Relaxed structures from a DFT study of CH3OH adsorbed on Mo(110) precovered with 6.2 Br per nm²

They can include metastable forms and reference structures, such as a clean host or a free molecule. Learned potentials proposed many of the starting structures, and made any amorphous part.

A slab (Br7CH4Mo64O), relaxed in rev-vdW-DF2 with the first 32 atoms held:
77
Lattice="10.9074 0 0 -3.6358 10.2836 0 0 0 25" pbc="T T F"
Mo 0 0 6
Mo 2.727 0 6
Mo 5.454 0 6
Mo 8.181 0 6
Mo -0.909 2.571 6
Mo 1.818 2.571 6
Mo 4.545 2.571 6
Mo 7.272 2.571 6
Mo -1.818 5.142 6
Mo 0.909 5.142 6
Mo 3.636 5.142 6
Mo 6.363 5.142 6
Mo -2.727 7.713 6
Mo 0 7.713 6
Mo 2.727 7.713 6
Mo 5.454 7.713 6
Mo 0.909 1.285 8.226
Mo 3.636 1.285 8.226
Mo 6.363 1.285 8.226
Mo 9.089 1.285 8.226
Mo 0 3.856 8.226
Mo 2.727 3.856 8.226
Mo 5.454 3.856 8.226
Mo 8.181 3.856 8.226
Mo -0.909 6.427 8.226
Mo 1.818 6.427 8.226
Mo 4.545 6.427 8.226
Mo 7.272 6.427 8.226
Mo -1.818 8.998 8.226
Mo 0.909 8.998 8.226
Mo 3.636 8.998 8.226
Mo 6.363 8.998 8.226
Mo 2.706 0.016 10.422
Mo 4.544 2.566 10.447
Mo -2.722 7.715 10.445
Mo 0 0.013 10.471
Mo -0.901 2.565 10.492
Mo 1.807 2.567 10.472
Mo 7.275 2.575 10.473
Mo 0.92 5.133 10.454
Mo 3.631 5.141 10.475
Mo 9.088 5.139 10.473
Mo 6.347 5.154 10.453
Mo 0.011 7.705 10.472
Mo 2.715 7.719 10.452
Mo 5.451 7.717 10.474
Mo 1.83 10.274 10.472
Mo 4.557 10.274 10.451
Mo 4.504 6.454 12.547
Mo 0.827 9.057 12.535
Mo 3.648 1.336 12.638
Mo 6.423 1.259 12.567
Mo 2.751 3.832 12.57
Mo 8.129 3.895 12.572
Mo -0.868 6.384 12.573
Mo -1.859 8.972 12.635
Mo 6.395 8.981 12.561
Mo 1.01 1.215 12.678
Mo 9.063 1.28 12.698
Mo 5.446 3.846 12.729
Mo -0.005 3.88 12.694
Mo 1.805 6.428 12.73
Mo 7.281 6.436 12.728
Mo 3.63 9.009 12.736
Br 5.195 1.962 14.78
Br 9.167 3.149 14.85
Br 1.698 4.609 14.823
Br 5.624 5.667 14.77
Br -1.945 7.347 14.786
Br 1.933 8.27 14.76
Br 5.299 9.708 14.803
O 0.856 1.185 14.94
H 0.187 1.838 15.24
H 2.511 0.182 15.609
C 1.832 0.959 15.979
H 2.399 1.88 16.184
H 1.318 0.608 16.886

A slab (Br7CH4Mo64O), relaxed in rev-vdW-DF2 with the first 32 atoms held:
77
Lattice="10.9074 0 0 -3.6358 10.2836 0 0 0 25" pbc="T T F"
Mo 0 0 6
Mo 2.727 0 6
Mo 5.454 0 6
Mo 8.181 0 6
Mo -0.909 2.571 6
Mo 1.818 2.571 6
Mo 4.545 2.571 6
Mo 7.272 2.571 6
Mo -1.818 5.142 6
Mo 0.909 5.142 6
Mo 3.636 5.142 6
Mo 6.363 5.142 6
Mo -2.727 7.713 6
Mo 0 7.713 6
Mo 2.727 7.713 6
Mo 5.454 7.713 6
Mo 0.909 1.285 8.226
Mo 3.636 1.285 8.226
Mo 6.363 1.285 8.226
Mo 9.089 1.285 8.226
Mo 0 3.856 8.226
Mo 2.727 3.856 8.226
Mo 5.454 3.856 8.226
Mo 8.181 3.856 8.226
Mo -0.909 6.427 8.226
Mo 1.818 6.427 8.226
Mo 4.545 6.427 8.226
Mo 7.272 6.427 8.226
Mo -1.818 8.998 8.226
Mo 0.909 8.998 8.226
Mo 3.636 8.998 8.226
Mo 6.363 8.998 8.226
Mo 2.707 0.012 10.448
Mo 4.546 2.574 10.45
Mo 0.921 5.127 10.441
Mo 6.341 5.16 10.423
Mo 8.179 7.708 10.449
Mo 10.904 -0.001 10.473
Mo 1.819 2.574 10.469
Mo 7.283 2.563 10.474
Mo 9.992 2.579 10.457
Mo -1.807 5.132 10.471
Mo 3.637 5.156 10.47
Mo 0.003 7.715 10.474
Mo 2.735 7.703 10.498
Mo 5.441 7.714 10.473
Mo 1.82 10.278 10.477
Mo 4.561 10.278 10.45
Mo 0.873 1.307 12.543
Mo 8.094 3.915 12.538
Mo 6.407 1.236 12.579
Mo 5.414 3.826 12.624
Mo 2.732 3.854 12.566
Mo -0.837 6.391 12.565
Mo 7.283 6.477 12.636
Mo 6.383 8.972 12.571
Mo 0.839 9.052 12.571
Mo 3.645 1.291 12.729
Mo 9.078 1.282 12.73
Mo -0.006 3.859 12.715
Mo 4.642 6.35 12.686
Mo 1.799 6.421 12.69
Mo -1.825 8.987 12.732
Mo 3.635 9.016 12.72
Br 1.981 0.525 14.773
Br 5.32 2.209 14.786
Br 9.213 3.136 14.759
Br -2.058 7.103 14.774
Br 1.956 8.242 14.761
Br 5.327 9.764 14.815
Br 1.702 4.505 14.9
O 4.489 6.206 14.933
H 3.777 5.554 15.129
H 6.15 5.282 15.826
H 6.085 7.077 15.879
C 5.497 6.158 15.966
H 5.002 6.122 16.947

A slab (Br7CH4Mo64O), relaxed in rev-vdW-DF2 with the first 32 atoms held:
77
Lattice="10.9074 0 0 -3.6358 10.2836 0 0 0 25" pbc="T T F"
Mo 0 0 6
Mo 2.727 0 6
Mo 5.454 0 6
Mo 8.181 0 6
Mo -0.909 2.571 6
Mo 1.818 2.571 6
Mo 4.545 2.571 6
Mo 7.272 2.571 6
Mo -1.818 5.142 6
Mo 0.909 5.142 6
Mo 3.636 5.142 6
Mo 6.363 5.142 6
Mo -2.727 7.713 6
Mo 0 7.713 6
Mo 2.727 7.713 6
Mo 5.454 7.713 6
Mo 0.909 1.285 8.226
Mo 3.636 1.285 8.226
Mo 6.363 1.285 8.226
Mo 9.089 1.285 8.226
Mo 0 3.856 8.226
Mo 2.727 3.856 8.226
Mo 5.454 3.856 8.226
Mo 8.181 3.856 8.226
Mo -0.909 6.427 8.226
Mo 1.818 6.427 8.226
Mo 4.545 6.427 8.226
Mo 7.272 6.427 8.226
Mo -1.818 8.998 8.226
Mo 0.909 8.998 8.226
Mo 3.636 8.998 8.226
Mo 6.363 8.998 8.226
Mo 8.168 0.015 10.441
Mo 4.543 2.568 10.449
Mo 6.383 5.13 10.448
Mo -2.725 7.718 10.449
Mo -0.887 10.265 10.423
Mo 10.896 0.01 10.471
Mo -0.903 2.563 10.457
Mo 1.806 2.579 10.474
Mo 7.27 2.568 10.469
Mo -1.814 5.142 10.473
Mo 0.892 5.148 10.45
Mo 3.634 5.147 10.477
Mo 0.013 7.712 10.473
Mo 2.719 7.722 10.498
Mo 5.451 7.71 10.474
Mo 1.817 10.269 10.47
Mo 0.996 1.227 12.538
Mo 8.216 3.835 12.544
Mo 3.676 1.316 12.624
Mo 6.357 1.289 12.566
Mo 2.682 3.905 12.578
Mo 4.614 6.373 12.57
Mo -0.929 6.453 12.571
Mo -1.829 8.949 12.636
Mo 6.291 9.034 12.565
Mo 9.096 1.283 12.715
Mo 0.011 3.86 12.73
Mo 5.445 3.851 12.729
Mo 1.819 6.409 12.72
Mo 7.279 6.439 12.732
Mo 3.655 9.005 12.692
Mo 0.813 9.075 12.686
Br -0.123 2.006 14.76
Br 3.769 2.934 14.786
Br 7.109 4.617 14.773
Br 0.127 5.661 14.815
Br 3.498 7.182 14.761
Br 7.512 8.323 14.774
Br 7.388 0.634 14.898
O 0.966 9.217 14.932
H 1.679 9.867 15.13
H -0.692 10.146 15.829
H -0.636 8.351 15.874
C -0.043 9.267 15.965
H 0.452 9.295 16.947

A slab (Br7CH4Mo64O), relaxed in rev-vdW-DF2 with the first 32 atoms held:
77
Lattice="10.9074 0 0 -3.6358 10.2836 0 0 0 25" pbc="T T F"
Mo 0 0 6
Mo 2.727 0 6
Mo 5.454 0 6
Mo 8.181 0 6
Mo -0.909 2.571 6
Mo 1.818 2.571 6
Mo 4.545 2.571 6
Mo 7.272 2.571 6
Mo -1.818 5.142 6
Mo 0.909 5.142 6
Mo 3.636 5.142 6
Mo 6.363 5.142 6
Mo -2.727 7.713 6
Mo 0 7.713 6
Mo 2.727 7.713 6
Mo 5.454 7.713 6
Mo 0.909 1.285 8.226
Mo 3.636 1.285 8.226
Mo 6.363 1.285 8.226
Mo 9.089 1.285 8.226
Mo 0 3.856 8.226
Mo 2.727 3.856 8.226
Mo 5.454 3.856 8.226
Mo 8.181 3.856 8.226
Mo -0.909 6.427 8.226
Mo 1.818 6.427 8.226
Mo 4.545 6.427 8.226
Mo 7.272 6.427 8.226
Mo -1.818 8.998 8.226
Mo 0.909 8.998 8.226
Mo 3.636 8.998 8.226
Mo 6.363 8.998 8.226
Mo 1.834 2.558 10.419
Mo 7.246 2.579 10.425
Mo 6.364 5.162 10.435
Mo -0.017 7.721 10.45
Mo 5.476 7.704 10.444
Mo 0.002 0.007 10.455
Mo 5.457 0.007 10.498
Mo 8.179 0.005 10.487
Mo 4.546 2.568 10.459
Mo 9.996 2.57 10.484
Mo 0.905 5.139 10.488
Mo 3.633 5.137 10.474
Mo 9.085 5.133 10.456
Mo -2.722 7.716 10.47
Mo 2.727 7.711 10.472
Mo -0.906 10.275 10.455
Mo 5.532 3.82 12.549
Mo 8.965 1.344 12.572
Mo 3.54 1.365 12.584
Mo 0.105 3.797 12.575
Mo 7.279 6.416 12.555
Mo 1.76 6.489 12.58
Mo 3.697 8.921 12.561
Mo -1.83 9.017 12.568
Mo 0.933 1.252 12.662
Mo 2.712 3.897 12.701
Mo 8.162 3.889 12.651
Mo -0.912 6.425 12.731
Mo 4.534 6.418 12.733
Mo 0.923 8.979 12.735
Mo 6.38 9.003 12.726
Mo 6.359 1.257 12.767
Br 10.254 0.599 14.736
Br 4.824 2.477 14.708
Br -1.206 4.535 14.738
Br 2.853 5.622 14.779
Br 6.206 7.197 14.789
Br -0.763 8.223 14.798
Br 2.659 9.657 14.8
H 1.545 2.561 15.436
H 2.797 0.846 16.378
O 1.849 2.729 16.352
C 2.117 1.477 16.979
H 1.194 0.905 17.179
H 2.603 1.7 17.938

A slab (Br7Mo64), relaxed in rev-vdW-DF2 with the first 32 atoms held:
71
Lattice="10.9074 0 0 -3.6358 10.2836 0 0 0 25" pbc="T T F"
Mo 0 0 6
Mo 2.727 0 6
Mo 5.454 0 6
Mo 8.181 0 6
Mo -0.909 2.571 6
Mo 1.818 2.571 6
Mo 4.545 2.571 6
Mo 7.272 2.571 6
Mo -1.818 5.142 6
Mo 0.909 5.142 6
Mo 3.636 5.142 6
Mo 6.363 5.142 6
Mo -2.727 7.713 6
Mo 0 7.713 6
Mo 2.727 7.713 6
Mo 5.454 7.713 6
Mo 0.909 1.285 8.226
Mo 3.636 1.285 8.226
Mo 6.363 1.285 8.226
Mo 9.089 1.285 8.226
Mo 0 3.856 8.226
Mo 2.727 3.856 8.226
Mo 5.454 3.856 8.226
Mo 8.181 3.856 8.226
Mo -0.909 6.427 8.226
Mo 1.818 6.427 8.226
Mo 4.545 6.427 8.226
Mo 7.272 6.427 8.226
Mo -1.818 8.998 8.226
Mo 0.909 8.998 8.226
Mo 3.636 8.998 8.226
Mo 6.363 8.998 8.226
Mo 6.349 5.151 10.409
Mo 2.712 0.011 10.451
Mo 1.82 2.574 10.475
Mo 4.556 2.571 10.45
Mo 7.282 2.564 10.479
Mo 9.986 2.58 10.453
Mo -1.808 5.134 10.479
Mo 0.923 5.13 10.452
Mo 3.632 5.156 10.471
Mo -2.723 7.702 10.45
Mo 0.002 7.712 10.482
Mo 2.713 7.722 10.47
Mo 5.439 7.711 10.47
Mo 1.819 10.281 10.482
Mo 4.561 10.273 10.451
Mo 7.27 10.281 10.475
Mo 0.866 1.317 12.545
Mo 8.091 3.919 12.54
Mo 6.411 1.235 12.571
Mo 2.77 3.847 12.563
Mo -0.846 6.399 12.571
Mo 4.617 6.376 12.56
Mo 0.85 9.04 12.571
Mo 6.386 8.962 12.562
Mo 3.646 1.292 12.738
Mo 9.085 1.281 12.738
Mo 0.005 3.864 12.739
Mo 5.416 3.851 12.659
Mo 1.813 6.428 12.74
Mo 7.264 6.465 12.659
Mo -1.821 8.986 12.738
Mo 3.632 9.002 12.741
Br 1.987 0.523 14.767
Br 5.323 2.198 14.774
Br 9.214 3.127 14.752
Br 1.68 4.583 14.803
Br -2.117 7.103 14.774
Br 1.965 8.252 14.782
Br 5.327 9.741 14.802
